Relaxed structures from a DFT study of an adlayer of BH on Rh(111)

They can include metastable forms and reference structures, such as a clean host or a free molecule. Learned potentials proposed many of the starting structures, and made any amorphous part.

A slab (B8H8Rh64), relaxed in rev-vdW-DF2 with the first 32 atoms held:
80
Lattice="10.7803 0 0 -5.3901 9.336 0 0 0 22.5" pbc="T T F"
Rh 0 1.556 6
Rh 2.695 1.556 6
Rh 5.39 1.556 6
Rh 8.085 1.556 6
Rh -1.347 3.89 6
Rh 1.347 3.89 6
Rh 4.043 3.89 6
Rh 6.738 3.89 6
Rh -2.695 6.224 6
Rh 0 6.224 6
Rh 2.695 6.224 6
Rh 5.39 6.224 6
Rh -4.043 8.558 6
Rh -1.348 8.558 6
Rh 1.348 8.558 6
Rh 4.043 8.558 6
Rh 1.347 0.778 8.2
Rh 4.043 0.778 8.2
Rh 6.738 0.778 8.2
Rh 9.433 0.778 8.2
Rh 0 3.112 8.2
Rh 2.695 3.112 8.2
Rh 5.39 3.112 8.2
Rh 8.085 3.112 8.2
Rh -1.347 5.446 8.2
Rh 1.347 5.446 8.2
Rh 4.043 5.446 8.2
Rh 6.738 5.446 8.2
Rh -2.695 7.78 8.2
Rh 0 7.78 8.2
Rh 2.695 7.78 8.2
Rh 5.39 7.78 8.2
Rh 8.084 0.005 10.372
Rh -1.347 2.344 10.369
Rh 4.044 2.339 10.361
Rh 1.342 2.35 10.352
Rh 6.736 2.353 10.367
Rh -2.694 4.668 10.387
Rh -0.005 4.662 10.37
Rh 2.694 4.671 10.363
Rh 5.405 4.66 10.37
Rh -4.037 7 10.369
Rh -1.356 7.003 10.371
Rh 1.347 7 10.376
Rh 4.045 6.998 10.371
Rh -2.686 9.325 10.357
Rh 0.003 9.334 10.367
Rh 5.379 9.333 10.358
Rh 2.689 6.243 12.541
Rh 1.357 8.559 12.538
Rh 4.02 8.556 12.538
Rh 0.022 1.532 12.599
Rh 2.661 1.548 12.602
Rh 5.383 1.534 12.643
Rh 1.367 3.892 12.603
Rh 4.012 3.91 12.649
Rh 0.021 6.239 12.647
Rh -4.067 8.599 12.6
Rh -1.341 8.586 12.599
Rh 8.086 1.532 12.653
Rh -1.333 3.884 12.711
Rh 6.727 3.891 12.717
Rh -2.703 6.249 12.71
Rh 5.354 6.244 12.654
B 9.478 2.218 14.039
B 3.985 2.298 14.006
B 0.124 4.705 14.042
B -1.265 7.096 14.033
B 6.654 7.101 14.036
B 6.729 2.219 14.074
B -2.692 4.681 14.121
B 5.291 4.725 14.079
H -1.206 2.142 15.234
H 3.897 2.251 15.205
H 0.235 4.662 15.238
H -4.148 7.231 15.23
H -1.242 7.225 15.228
H 6.73 2.208 15.274
H -2.681 4.683 15.319
H 5.28 4.729 15.279

A slab (B8H8Rh64), relaxed in rev-vdW-DF2 with the first 32 atoms held:
80
Lattice="10.7803 0 0 -5.3901 9.336 0 0 0 22.5" pbc="T T F"
Rh 0 1.556 6
Rh 2.695 1.556 6
Rh 5.39 1.556 6
Rh 8.085 1.556 6
Rh -1.347 3.89 6
Rh 1.347 3.89 6
Rh 4.043 3.89 6
Rh 6.738 3.89 6
Rh -2.695 6.224 6
Rh 0 6.224 6
Rh 2.695 6.224 6
Rh 5.39 6.224 6
Rh -4.043 8.558 6
Rh -1.348 8.558 6
Rh 1.348 8.558 6
Rh 4.043 8.558 6
Rh 1.347 0.778 8.2
Rh 4.043 0.778 8.2
Rh 6.738 0.778 8.2
Rh 9.433 0.778 8.2
Rh 0 3.112 8.2
Rh 2.695 3.112 8.2
Rh 5.39 3.112 8.2
Rh 8.085 3.112 8.2
Rh -1.347 5.446 8.2
Rh 1.347 5.446 8.2
Rh 4.043 5.446 8.2
Rh 6.738 5.446 8.2
Rh -2.695 7.78 8.2
Rh 0 7.78 8.2
Rh 2.695 7.78 8.2
Rh 5.39 7.78 8.2
Rh 8.086 0.004 10.357
Rh 1.329 2.325 10.367
Rh 4.031 2.329 10.364
Rh 6.739 2.338 10.358
Rh 9.429 2.331 10.381
Rh -0.019 4.659 10.367
Rh 2.684 4.663 10.364
Rh 5.391 4.672 10.358
Rh 8.081 4.666 10.381
Rh -1.366 6.993 10.367
Rh 1.336 6.997 10.364
Rh 4.043 7.006 10.357
Rh 6.734 7 10.381
Rh -2.714 9.327 10.367
Rh -0.012 9.331 10.365
Rh 5.386 9.333 10.381
Rh 5.389 1.561 12.537
Rh 4.041 3.895 12.537
Rh 2.695 6.229 12.537
Rh 1.347 8.563 12.537
Rh 8.03 1.538 12.602
Rh 6.683 3.871 12.602
Rh 5.335 6.205 12.602
Rh 3.987 8.54 12.602
Rh -0.014 1.555 12.703
Rh 2.72 1.568 12.651
Rh -1.362 3.889 12.703
Rh 1.373 3.903 12.652
Rh -2.71 6.223 12.704
Rh 0.025 6.236 12.652
Rh -4.057 8.557 12.703
Rh -1.323 8.569 12.652
B 2.771 0.04 14.075
B 9.321 2.274 14.053
B 1.424 2.373 14.075
B 7.972 4.607 14.054
B 0.076 4.707 14.075
B 6.624 6.94 14.054
B -1.272 7.042 14.075
B 5.277 9.275 14.053
H 9.181 2.19 15.243
H 7.832 4.524 15.243
H 6.484 6.858 15.242
H 5.137 9.193 15.242
H 2.767 0.037 15.275
H 1.42 2.37 15.275
H 0.073 4.705 15.275
H -1.275 7.039 15.275

A slab (B10H10Rh64), relaxed in rev-vdW-DF2 with the first 32 atoms held:
84
Lattice="10.7803 0 0 -5.3901 9.336 0 0 0 22.5" pbc="T T F"
Rh 0 1.556 6
Rh 2.695 1.556 6
Rh 5.39 1.556 6
Rh 8.085 1.556 6
Rh -1.347 3.89 6
Rh 1.347 3.89 6
Rh 4.043 3.89 6
Rh 6.738 3.89 6
Rh -2.695 6.224 6
Rh 0 6.224 6
Rh 2.695 6.224 6
Rh 5.39 6.224 6
Rh -4.043 8.558 6
Rh -1.348 8.558 6
Rh 1.348 8.558 6
Rh 4.043 8.558 6
Rh 1.347 0.778 8.2
Rh 4.043 0.778 8.2
Rh 6.738 0.778 8.2
Rh 9.433 0.778 8.2
Rh 0 3.112 8.2
Rh 2.695 3.112 8.2
Rh 5.39 3.112 8.2
Rh 8.085 3.112 8.2
Rh -1.347 5.446 8.2
Rh 1.347 5.446 8.2
Rh 4.043 5.446 8.2
Rh 6.738 5.446 8.2
Rh -2.695 7.78 8.2
Rh 0 7.78 8.2
Rh 2.695 7.78 8.2
Rh 5.39 7.78 8.2
Rh -0.003 0.008 10.375
Rh 5.394 0.002 10.36
Rh 8.077 0.004 10.372
Rh 1.331 2.324 10.367
Rh 4.04 2.336 10.363
Rh 6.735 2.328 10.373
Rh 9.432 2.333 10.385
Rh -2.69 4.661 10.377
Rh -0.018 4.662 10.366
Rh 2.692 4.665 10.367
Rh 5.398 4.663 10.364
Rh -1.365 6.996 10.365
Rh 1.35 6.998 10.363
Rh 4.042 7.013 10.363
Rh 6.733 7 10.374
Rh -2.71 9.326 10.366
Rh 4.031 3.909 12.54
Rh 2.703 6.214 12.538
Rh 2.716 1.572 12.648
Rh 5.356 1.561 12.598
Rh 1.374 3.907 12.65
Rh 0.024 6.241 12.644
Rh 5.344 6.209 12.606
Rh 1.331 8.535 12.597
Rh -1.328 8.574 12.641
Rh 0.002 1.561 12.713
Rh 8.059 1.551 12.719
Rh -1.346 3.898 12.712
Rh 6.705 3.899 12.655
Rh -2.704 6.228 12.707
Rh 4.027 8.542 12.655
Rh -4.049 8.557 12.707
B 6.604 2.354 14.046
B 2.637 9.228 14.045
B 2.795 0.059 14.078
B 9.413 2.331 14.128
B 1.448 2.397 14.081
B 0.102 4.729 14.078
B 8.01 4.652 14.102
B 6.627 6.94 14.061
B -1.249 7.061 14.075
B 5.334 9.285 14.103
H 6.478 2.304 15.24
H 2.531 9.138 15.239
H 2.78 0.049 15.278
H 9.414 2.329 15.326
H 1.446 2.393 15.28
H 7.993 4.623 15.3
H 0.1 4.733 15.278
H 6.495 6.864 15.252
H -1.261 7.055 15.275
H 5.302 9.284 15.301

A slab (B10H10Rh64), relaxed in rev-vdW-DF2 with the first 32 atoms held:
84
Lattice="10.7803 0 0 -5.3901 9.336 0 0 0 22.5" pbc="T T F"
Rh 0 1.556 6
Rh 2.695 1.556 6
Rh 5.39 1.556 6
Rh 8.085 1.556 6
Rh -1.347 3.89 6
Rh 1.347 3.89 6
Rh 4.043 3.89 6
Rh 6.738 3.89 6
Rh -2.695 6.224 6
Rh 0 6.224 6
Rh 2.695 6.224 6
Rh 5.39 6.224 6
Rh -4.043 8.558 6
Rh -1.348 8.558 6
Rh 1.348 8.558 6
Rh 4.043 8.558 6
Rh 1.347 0.778 8.2
Rh 4.043 0.778 8.2
Rh 6.738 0.778 8.2
Rh 9.433 0.778 8.2
Rh 0 3.112 8.2
Rh 2.695 3.112 8.2
Rh 5.39 3.112 8.2
Rh 8.085 3.112 8.2
Rh -1.347 5.446 8.2
Rh 1.347 5.446 8.2
Rh 4.043 5.446 8.2
Rh 6.738 5.446 8.2
Rh -2.695 7.78 8.2
Rh 0 7.78 8.2
Rh 2.695 7.78 8.2
Rh 5.39 7.78 8.2
Rh -0.002 0.007 10.381
Rh 2.676 0.002 10.357
Rh 5.392 0.003 10.369
Rh 8.095 0.013 10.365
Rh 1.331 2.325 10.369
Rh 4.039 2.334 10.362
Rh 6.737 2.325 10.373
Rh 9.43 2.335 10.39
Rh -0.013 4.655 10.361
Rh 2.69 4.666 10.368
Rh 5.397 4.663 10.367
Rh 8.086 4.664 10.371
Rh -1.363 6.997 10.376
Rh 1.347 6.999 10.372
Rh 4.041 7.016 10.359
Rh 6.734 6.999 10.371
Rh 4.027 3.906 12.537
Rh 2.724 6.204 12.539
Rh 5.354 1.579 12.607
Rh 5.337 6.212 12.602
Rh 0.01 6.258 12.643
Rh 1.32 8.527 12.647
Rh -1.321 8.558 12.644
Rh 8.054 1.545 12.724
Rh 0 1.561 12.709
Rh 2.718 1.559 12.652
Rh -1.346 3.916 12.712
Rh 1.366 3.916 12.654
Rh 6.708 3.896 12.657
Rh -2.718 6.219 12.66
Rh -4.035 8.55 12.705
Rh 4.012 8.539 12.661
B 6.662 6.916 14.042
B 2.81 0.017 14.083
B 9.416 2.339 14.122
B 1.437 2.392 14.074
B 6.601 2.364 14.053
B 8.019 4.701 14.088
B 0.08 4.765 14.081
B -0.009 7.784 14.105
B 2.634 9.228 14.091
B 5.342 9.293 14.094
H 6.476 2.317 15.248
H 6.529 6.833 15.233
H 2.821 0.024 15.283
H 9.414 2.349 15.321
H 1.452 2.395 15.274
H 7.996 4.691 15.287
H 0.1 4.782 15.281
H -0.019 7.784 15.305
H 2.624 9.194 15.29
H 5.317 9.276 15.293

A slab (B10H10Rh64), relaxed in rev-vdW-DF2 with the first 32 atoms held:
84
Lattice="10.7803 0 0 -5.3901 9.336 0 0 0 22.5" pbc="T T F"
Rh 0 1.556 6
Rh 2.695 1.556 6
Rh 5.39 1.556 6
Rh 8.085 1.556 6
Rh -1.347 3.89 6
Rh 1.347 3.89 6
Rh 4.043 3.89 6
Rh 6.738 3.89 6
Rh -2.695 6.224 6
Rh 0 6.224 6
Rh 2.695 6.224 6
Rh 5.39 6.224 6
Rh -4.043 8.558 6
Rh -1.348 8.558 6
Rh 1.348 8.558 6
Rh 4.043 8.558 6
Rh 1.347 0.778 8.2
Rh 4.043 0.778 8.2
Rh 6.738 0.778 8.2
Rh 9.433 0.778 8.2
Rh 0 3.112 8.2
Rh 2.695 3.112 8.2
Rh 5.39 3.112 8.2
Rh 8.085 3.112 8.2
Rh -1.347 5.446 8.2
Rh 1.347 5.446 8.2
Rh 4.043 5.446 8.2
Rh 6.738 5.446 8.2
Rh -2.695 7.78 8.2
Rh 0 7.78 8.2
Rh 2.695 7.78 8.2
Rh 5.39 7.78 8.2
Rh -1.35 2.339 10.376
Rh 1.329 2.326 10.369
Rh 4.038 2.342 10.365
Rh 6.738 2.337 10.369
Rh -2.692 4.663 10.377
Rh -0.015 4.661 10.365
Rh 2.703 4.659 10.364
Rh 5.386 4.667 10.371
Rh -4.045 7.007 10.377
Rh -1.366 6.994 10.369
Rh 1.343 7.011 10.365
Rh 4.043 7.005 10.369
Rh -5.387 9.331 10.377
Rh -2.71 9.329 10.365
Rh 0.008 9.327 10.365
Rh 2.691 9.335 10.371
Rh 4.035 3.893 12.533
Rh 1.34 8.561 12.533
Rh 2.717 1.573 12.65
Rh 5.369 1.551 12.604
Rh 1.371 3.907 12.648
Rh 0.022 6.241 12.65
Rh 2.674 6.219 12.605
Rh -1.324 8.575 12.648
Rh 8.066 1.542 12.659
Rh -0.007 1.558 12.71
Rh -1.346 3.896 12.71
Rh 6.708 3.899 12.657
Rh -2.702 6.226 12.71
Rh 5.37 6.21 12.659
Rh -4.041 8.564 12.71
Rh 4.013 8.567 12.656
B 6.659 2.3 14.026
B 3.963 6.968 14.026
B 2.791 0.057 14.081
B 9.369 2.285 14.104
B 1.448 2.397 14.079
B 8.009 4.645 14.104
B 0.096 4.725 14.081
B 6.673 6.953 14.104
B -1.248 7.064 14.079
B 5.314 9.313 14.104
H 6.565 2.246 15.224
H 3.87 6.914 15.224
H 2.783 0.052 15.28
H 9.343 2.285 15.302
H 1.435 2.389 15.279
H 7.995 4.619 15.302
H 0.088 4.72 15.28
H 6.647 6.953 15.302
H -1.26 7.057 15.279
H 5.3 9.287 15.302

A slab (B10H10Rh64), relaxed in rev-vdW-DF2 with the first 32 atoms held:
84
Lattice="10.7803 0 0 -5.3901 9.336 0 0 0 22.5" pbc="T T F"
Rh 0 1.556 6
Rh 2.695 1.556 6
Rh 5.39 1.556 6
Rh 8.085 1.556 6
Rh -1.347 3.89 6
Rh 1.347 3.89 6
Rh 4.043 3.89 6
Rh 6.738 3.89 6
Rh -2.695 6.224 6
Rh 0 6.224 6
Rh 2.695 6.224 6
Rh 5.39 6.224 6
Rh -4.043 8.558 6
Rh -1.348 8.558 6
Rh 1.348 8.558 6
Rh 4.043 8.558 6
Rh 1.347 0.778 8.2
Rh 4.043 0.778 8.2
Rh 6.738 0.778 8.2
Rh 9.433 0.778 8.2
Rh 0 3.112 8.2
Rh 2.695 3.112 8.2
Rh 5.39 3.112 8.2
Rh 8.085 3.112 8.2
Rh -1.347 5.446 8.2
Rh 1.347 5.446 8.2
Rh 4.043 5.446 8.2
Rh 6.738 5.446 8.2
Rh -2.695 7.78 8.2
Rh 0 7.78 8.2
Rh 2.695 7.78 8.2
Rh 5.39 7.78 8.2
Rh 8.082 0.002 10.367
Rh -1.35 2.338 10.382
Rh 1.325 2.336 10.36
Rh 4.038 2.341 10.374
Rh 6.754 2.347 10.363
Rh -2.694 4.665 10.382
Rh -0.016 4.662 10.366
Rh 2.703 4.657 10.364
Rh 5.388 4.665 10.369
Rh -4.047 7.009 10.37
Rh -1.361 6.987 10.363
Rh 1.341 7.013 10.365
Rh 4.042 7.005 10.371
Rh -5.386 9.328 10.374
Rh -2.708 9.331 10.375
Rh 0.005 9.331 10.374
Rh 4.032 3.919 12.538
Rh 1.36 8.551 12.534
Rh 2.666 6.217 12.604
Rh -1.336 8.595 12.645
Rh 5.357 1.544 12.654
Rh 8.051 1.539 12.666
Rh 0.006 1.551 12.71
Rh 2.721 1.555 12.651
Rh -1.35 3.896 12.707
Rh 1.373 3.896 12.651
Rh 6.697 3.886 12.664
Rh -2.704 6.245 12.709
Rh 5.369 6.205 12.661
Rh 0.013 6.251 12.652
Rh -4.056 8.56 12.655
Rh 4.007 8.568 12.661
B 3.958 6.963 14.025
B 4.034 0.783 14.11
B 6.655 2.294 14.074
B 9.374 2.291 14.098
B 1.463 2.358 14.084
B 0.084 4.722 14.072
B 8.012 4.655 14.097
B 6.678 7.009 14.085
B -1.272 7.103 14.081
B 5.363 9.291 14.087
H 3.858 6.904 15.222
H 4.026 0.779 15.31
H 6.653 2.297 15.275
H 9.354 2.277 15.296
H 1.475 2.369 15.284
H 7.99 4.641 15.295
H 0.094 4.726 15.273
H 6.651 7.026 15.284
H -1.259 7.111 15.281
H 5.364 9.259 15.285

A slab (B12H12Rh64), relaxed in rev-vdW-DF2 with the first 32 atoms held:
88
Lattice="10.7803 0 0 -5.3901 9.336 0 0 0 22.5" pbc="T T F"
Rh 0 1.556 6
Rh 2.695 1.556 6
Rh 5.39 1.556 6
Rh 8.085 1.556 6
Rh -1.347 3.89 6
Rh 1.347 3.89 6
Rh 4.043 3.89 6
Rh 6.738 3.89 6
Rh -2.695 6.224 6
Rh 0 6.224 6
Rh 2.695 6.224 6
Rh 5.39 6.224 6
Rh -4.043 8.558 6
Rh -1.348 8.558 6
Rh 1.348 8.558 6
Rh 4.043 8.558 6
Rh 1.347 0.778 8.2
Rh 4.043 0.778 8.2
Rh 6.738 0.778 8.2
Rh 9.433 0.778 8.2
Rh 0 3.112 8.2
Rh 2.695 3.112 8.2
Rh 5.39 3.112 8.2
Rh 8.085 3.112 8.2
Rh -1.347 5.446 8.2
Rh 1.347 5.446 8.2
Rh 4.043 5.446 8.2
Rh 6.738 5.446 8.2
Rh -2.695 7.78 8.2
Rh 0 7.78 8.2
Rh 2.695 7.78 8.2
Rh 5.39 7.78 8.2
Rh 0 -0.001 10.385
Rh 5.395 0.002 10.366
Rh 8.08 0.004 10.38
Rh -1.347 2.333 10.387
Rh 1.334 2.324 10.367
Rh 4.042 2.334 10.364
Rh 6.749 2.329 10.372
Rh -2.692 4.665 10.372
Rh -0.014 4.665 10.364
Rh 2.706 4.66 10.363
Rh 5.389 4.666 10.369
Rh -4.044 7.011 10.37
Rh -1.354 6.997 10.376
Rh 1.346 7.011 10.364
Rh 4.037 7.007 10.37
Rh -2.703 9.333 10.374
Rh 4.041 3.888 12.54
Rh 2.708 1.582 12.647
Rh 5.373 1.581 12.649
Rh 1.375 3.908 12.645
Rh 0.023 6.227 12.64
Rh 2.68 6.202 12.603
Rh 5.375 6.203 12.648
Rh 1.344 8.546 12.644
Rh 0.008 1.563 12.721
Rh 8.077 1.559 12.734
Rh -1.34 3.899 12.716
Rh 6.711 3.896 12.652
Rh -2.703 6.221 12.702
Rh 4.029 8.542 12.716
Rh -4.04 8.556 12.705
Rh -1.337 8.568 12.694
B 5.425 0.038 14.078
B 2.717 0.08 14.097
B -1.349 2.343 14.141
B 1.461 2.413 14.089
B 6.619 2.402 14.096
B 8.012 4.647 14.105
B 0.119 4.729 14.084
B 3.99 6.862 14.051
B 6.67 6.944 14.103
B -1.272 6.99 14.092
B 2.642 9.277 14.114
B 5.38 9.33 14.13
H 3.891 6.78 15.246
H 2.712 0.092 15.295
H 5.452 0.054 15.275
H -1.341 2.343 15.338
H 1.462 2.421 15.288
H 6.61 2.409 15.295
H 8.001 4.626 15.303
H 0.12 4.727 15.283
H 6.647 6.949 15.301
H -1.268 6.971 15.291
H 2.622 9.259 15.312
H 5.378 9.324 15.328

A slab (B12H12Rh64), relaxed in rev-vdW-DF2 with the first 32 atoms held:
88
Lattice="10.7803 0 0 -5.3901 9.336 0 0 0 22.5" pbc="T T F"
Rh 0 1.556 6
Rh 2.695 1.556 6
Rh 5.39 1.556 6
Rh 8.085 1.556 6
Rh -1.347 3.89 6
Rh 1.347 3.89 6
Rh 4.043 3.89 6
Rh 6.738 3.89 6
Rh -2.695 6.224 6
Rh 0 6.224 6
Rh 2.695 6.224 6
Rh 5.39 6.224 6
Rh -4.043 8.558 6
Rh -1.348 8.558 6
Rh 1.348 8.558 6
Rh 4.043 8.558 6
Rh 1.347 0.778 8.2
Rh 4.043 0.778 8.2
Rh 6.738 0.778 8.2
Rh 9.433 0.778 8.2
Rh 0 3.112 8.2
Rh 2.695 3.112 8.2
Rh 5.39 3.112 8.2
Rh 8.085 3.112 8.2
Rh -1.347 5.446 8.2
Rh 1.347 5.446 8.2
Rh 4.043 5.446 8.2
Rh 6.738 5.446 8.2
Rh -2.695 7.78 8.2
Rh 0 7.78 8.2
Rh 2.695 7.78 8.2
Rh 5.39 7.78 8.2
Rh -0.002 0.004 10.38
Rh 8.089 0.005 10.364
Rh 1.348 2.319 10.359
Rh 4.036 2.321 10.368
Rh 6.742 2.328 10.379
Rh 9.431 2.334 10.375
Rh -2.69 4.67 10.362
Rh -0.01 4.666 10.376
Rh 2.686 4.676 10.378
Rh 5.388 4.671 10.383
Rh -4.032 7.006 10.367
Rh -1.357 7.008 10.368
Rh 1.335 7.012 10.369
Rh 4.051 7.011 10.366
Rh -2.7 9.334 10.379
Rh 0.001 9.33 10.362
Rh 2.685 1.588 12.647
Rh 5.379 1.6 12.636
Rh 1.345 3.917 12.647
Rh 0.035 6.211 12.631
Rh 5.347 6.226 12.636
Rh 0.006 1.584 12.723
Rh 8.091 1.552 12.671
Rh -1.375 3.892 12.668
Rh 4.077 3.904 12.724
Rh 6.716 3.867 12.657
Rh -2.699 6.21 12.705
Rh 2.69 6.19 12.695
Rh -4.053 8.549 12.699
Rh -1.331 8.566 12.697
Rh 1.349 8.573 12.658
Rh 4.022 8.554 12.651
B 2.708 0.067 14.086
B 5.436 0.081 14.075
B 1.421 2.437 14.094
B 9.38 2.371 14.1
B 5.425 3.078 14.119
B 8.034 4.59 14.093
B 1.304 5.437 14.108
B 4.073 5.495 14.123
B -1.254 6.953 14.088
B 6.642 6.953 14.093
B 2.686 9.31 14.075
B 5.335 9.294 14.097
H 2.699 0.091 15.285
H 5.463 0.125 15.274
H 9.36 2.376 15.299
H 1.444 2.458 15.294
H 5.454 3.059 15.318
H 8.011 4.567 15.292
H 1.282 5.42 15.308
H 4.089 5.511 15.323
H -1.226 6.932 15.287
H 6.618 6.923 15.292
H 2.689 9.317 15.275
H 5.309 9.29 15.296

A slab (B12H12Rh64), relaxed in rev-vdW-DF2 with the first 32 atoms held:
88
Lattice="10.7803 0 0 -5.3901 9.336 0 0 0 22.5" pbc="T T F"
Rh 0 1.556 6
Rh 2.695 1.556 6
Rh 5.39 1.556 6
Rh 8.085 1.556 6
Rh -1.347 3.89 6
Rh 1.347 3.89 6
Rh 4.043 3.89 6
Rh 6.738 3.89 6
Rh -2.695 6.224 6
Rh 0 6.224 6
Rh 2.695 6.224 6
Rh 5.39 6.224 6
Rh -4.043 8.558 6
Rh -1.348 8.558 6
Rh 1.348 8.558 6
Rh 4.043 8.558 6
Rh 1.347 0.778 8.2
Rh 4.043 0.778 8.2
Rh 6.738 0.778 8.2
Rh 9.433 0.778 8.2
Rh 0 3.112 8.2
Rh 2.695 3.112 8.2
Rh 5.39 3.112 8.2
Rh 8.085 3.112 8.2
Rh -1.347 5.446 8.2
Rh 1.347 5.446 8.2
Rh 4.043 5.446 8.2
Rh 6.738 5.446 8.2
Rh -2.695 7.78 8.2
Rh 0 7.78 8.2
Rh 2.695 7.78 8.2
Rh 5.39 7.78 8.2
Rh 5.393 0.005 10.378
Rh 8.083 0.005 10.38
Rh 1.346 2.33 10.363
Rh 4.051 2.325 10.367
Rh 6.739 2.336 10.383
Rh 9.423 2.325 10.369
Rh -0.004 4.66 10.357
Rh 2.7 4.662 10.356
Rh 5.395 4.665 10.374
Rh 8.08 4.665 10.375
Rh -4.043 7.005 10.383
Rh -1.345 6.999 10.372
Rh 1.349 7.021 10.356
Rh 4.039 7.001 10.373
Rh -2.691 9.333 10.373
Rh 5.384 9.332 10.372
Rh 1.343 3.91 12.549
Rh 0.014 1.579 12.65
Rh 2.677 1.582 12.644
Rh 4.008 3.896 12.648
Rh 0.039 6.197 12.597
Rh 2.653 6.201 12.602
Rh 5.379 1.561 12.723
Rh 8.092 1.561 12.725
Rh -1.316 3.893 12.652
Rh 6.736 3.896 12.707
Rh -2.678 6.221 12.697
Rh 5.371 6.221 12.7
Rh 1.347 8.544 12.661
Rh -4.043 8.574 12.696
Rh -1.34 8.55 12.7
Rh 4.034 8.552 12.704
B 0.004 0.075 14.101
B 2.688 0.079 14.095
B 6.731 2.342 14.136
B -1.243 2.394 14.095
B 3.933 2.398 14.09
B -2.622 4.65 14.099
B 5.308 4.649 14.1
B -1.22 6.941 14.059
B 3.915 6.942 14.064
B 6.734 6.999 14.111
B 0.035 9.293 14.11
B 2.653 9.291 14.113
H -0.012 0.085 15.299
H 2.708 0.091 15.294
H 6.735 2.346 15.334
H -1.238 2.398 15.294
H 3.929 2.401 15.29
H -2.609 4.629 15.297
H 5.299 4.625 15.298
H -1.103 6.87 15.251
H 3.799 6.87 15.257
H -4.042 7.001 15.31
H 0.057 9.285 15.308
H 2.634 9.285 15.311

A slab (B12H12Rh64), relaxed in rev-vdW-DF2 with the first 32 atoms held:
88
Lattice="10.7803 0 0 -5.3901 9.336 0 0 0 22.5" pbc="T T F"
Rh 0 1.556 6
Rh 2.695 1.556 6
Rh 5.39 1.556 6
Rh 8.085 1.556 6
Rh -1.347 3.89 6
Rh 1.347 3.89 6
Rh 4.043 3.89 6
Rh 6.738 3.89 6
Rh -2.695 6.224 6
Rh 0 6.224 6
Rh 2.695 6.224 6
Rh 5.39 6.224 6
Rh -4.043 8.558 6
Rh -1.348 8.558 6
Rh 1.348 8.558 6
Rh 4.043 8.558 6
Rh 1.347 0.778 8.2
Rh 4.043 0.778 8.2
Rh 6.738 0.778 8.2
Rh 9.433 0.778 8.2
Rh 0 3.112 8.2
Rh 2.695 3.112 8.2
Rh 5.39 3.112 8.2
Rh 8.085 3.112 8.2
Rh -1.347 5.446 8.2
Rh 1.347 5.446 8.2
Rh 4.043 5.446 8.2
Rh 6.738 5.446 8.2
Rh -2.695 7.78 8.2
Rh 0 7.78 8.2
Rh 2.695 7.78 8.2
Rh 5.39 7.78 8.2
Rh 8.089 0.001 10.367
Rh -1.337 2.341 10.371
Rh 1.347 2.334 10.389
Rh 4.022 2.335 10.357
Rh 6.74 2.335 10.367
Rh -0.002 4.67 10.387
Rh 2.679 4.66 10.365
Rh 5.395 4.666 10.356
Rh 8.079 4.66 10.382
Rh -1.354 7.003 10.374
Rh 1.337 6.987 10.359
Rh 4.045 7.003 10.356
Rh 6.727 6.997 10.384
Rh -2.697 9.33 10.375
Rh -0.015 9.328 10.373
Rh 5.38 9.335 10.38
Rh 8.051 1.538 12.649
Rh 4.072 3.899 12.644
Rh 6.716 3.898 12.599
Rh 5.365 6.213 12.593
Rh 2.712 6.255 12.645
Rh 4.036 8.54 12.598
Rh 1.359 8.597 12.645
Rh -0.016 1.555 12.716
Rh 2.726 1.56 12.712
Rh 5.421 1.556 12.65
Rh -1.361 3.884 12.714
Rh 1.362 3.902 12.71
Rh -2.701 6.223 12.721
Rh 0.016 6.255 12.713
Rh -4.053 8.562 12.721
Rh -1.351 8.561 12.653
B 6.74 0.788 14.112
B 1.352 2.339 14.124
B 9.328 2.282 14.111
B 4.192 2.385 14.089
B 7.971 4.617 14.075
B 0 4.679 14.124
B 2.817 4.746 14.076
B 6.621 6.942 14.069
B -1.337 7.061 14.114
B 1.46 7.119 14.088
B -2.644 9.322 14.114
B 5.279 9.272 14.075
H 6.729 0.785 15.312
H 1.355 2.325 15.322
H 9.292 2.259 15.308
H 4.206 2.395 15.289
H 7.843 4.534 15.265
H -0.008 4.685 15.322
H 2.825 4.75 15.276
H 6.482 6.857 15.258
H -1.341 7.08 15.313
H 1.476 7.129 15.287
H 5.145 9.197 15.265
H -2.628 9.308 15.313
